Relaxed point defects in Sc4V6C9 (P2/m)

Each is one defect in a periodic cell, named by the atoms that it adds and removes. Nearby atoms may have rearranged, and its site needn't be the most stable one. Unless it was free, the lattice is the bulk crystal's, which may come from another functional.

One interstitial He atom (C36HeSc16V24), relaxed in r2SCAN with the lattice free:
77
Lattice="7.4978 6.0829 0.0183 -14.9955 0 -0.0367 5.0192 0 8.8667" pbc="T T T"
V 3.731 3.046 0.04
C -10.109 1.527 0.853
C -2.591 1.532 0.854
C -2.591 4.56 0.854
C 4.887 4.565 0.889
Sc -6.108 1.54 0.973
Sc 1.43 1.465 1.035
Sc -6.108 4.552 0.973
Sc 1.43 4.626 1.035
Sc -8.782 0.002 1.821
Sc -1.285 0.007 1.839
Sc -8.785 3.046 1.83
C -4.841 0.031 1.869
C -4.848 3.046 1.861
Sc -1.331 3.046 1.906
C 2.627 3.046 1.875
C -4.841 6.06 1.869
V -11.222 1.524 2.753
C -7.418 1.524 2.773
V -3.74 1.524 2.757
C 0.076 1.532 2.782
C -7.418 4.568 2.773
V -3.74 4.568 2.757
C 0.076 4.56 2.782
V 3.774 4.567 2.789
C -10.014 0.008 3.601
V -6.2 0.019 3.595
C -2.516 0 3.619
V -6.198 3.046 3.594
C -2.533 3.046 3.645
V 1.299 3.046 3.594
C 4.974 3.046 3.635
V 8.795 6.072 3.632
V -8.737 1.513 4.398
C -4.988 1.528 4.411
V -1.24 1.513 4.425
C 2.51 1.523 4.43
C -4.988 4.563 4.411
V -1.24 4.578 4.425
C 2.51 4.568 4.43
V 6.259 4.578 4.435
C -7.46 0 5.203
V -3.776 0.019 5.228
C 0.038 0.008 5.222
C -7.443 3.046 5.178
V -3.778 3.046 5.229
C 0.045 3.046 5.225
V -3.776 6.072 5.228
V 3.72 3.046 5.265
C -2.558 1.524 6.049
C -2.558 4.568 6.05
V -6.236 1.524 6.066
V 1.245 1.524 6.07
C 4.943 1.532 6.078
V 1.245 4.567 6.07
C 4.943 4.56 6.078
V 8.759 4.568 6.103
Sc -8.692 0.007 6.984
C -5.135 0.031 6.954
Sc -1.194 0.002 7.002
C -5.128 3.046 6.962
Sc -1.192 3.046 6.993
C 2.392 3.046 6.985
Sc 6.35 3.046 6.953
C 9.86 6.06 6.99
Sc -3.868 1.54 7.85
Sc 3.589 1.465 7.825
Sc -3.869 4.552 7.849
Sc 3.589 4.626 7.825
C -7.385 1.532 7.968
C 0.132 1.527 7.97
C 0.132 4.565 7.97
C 7.61 4.56 8.005
V -6.227 0.004 8.836
V 1.288 3.046 8.82
V 1.27 0.004 8.854
He 5.019 3.045 8.863
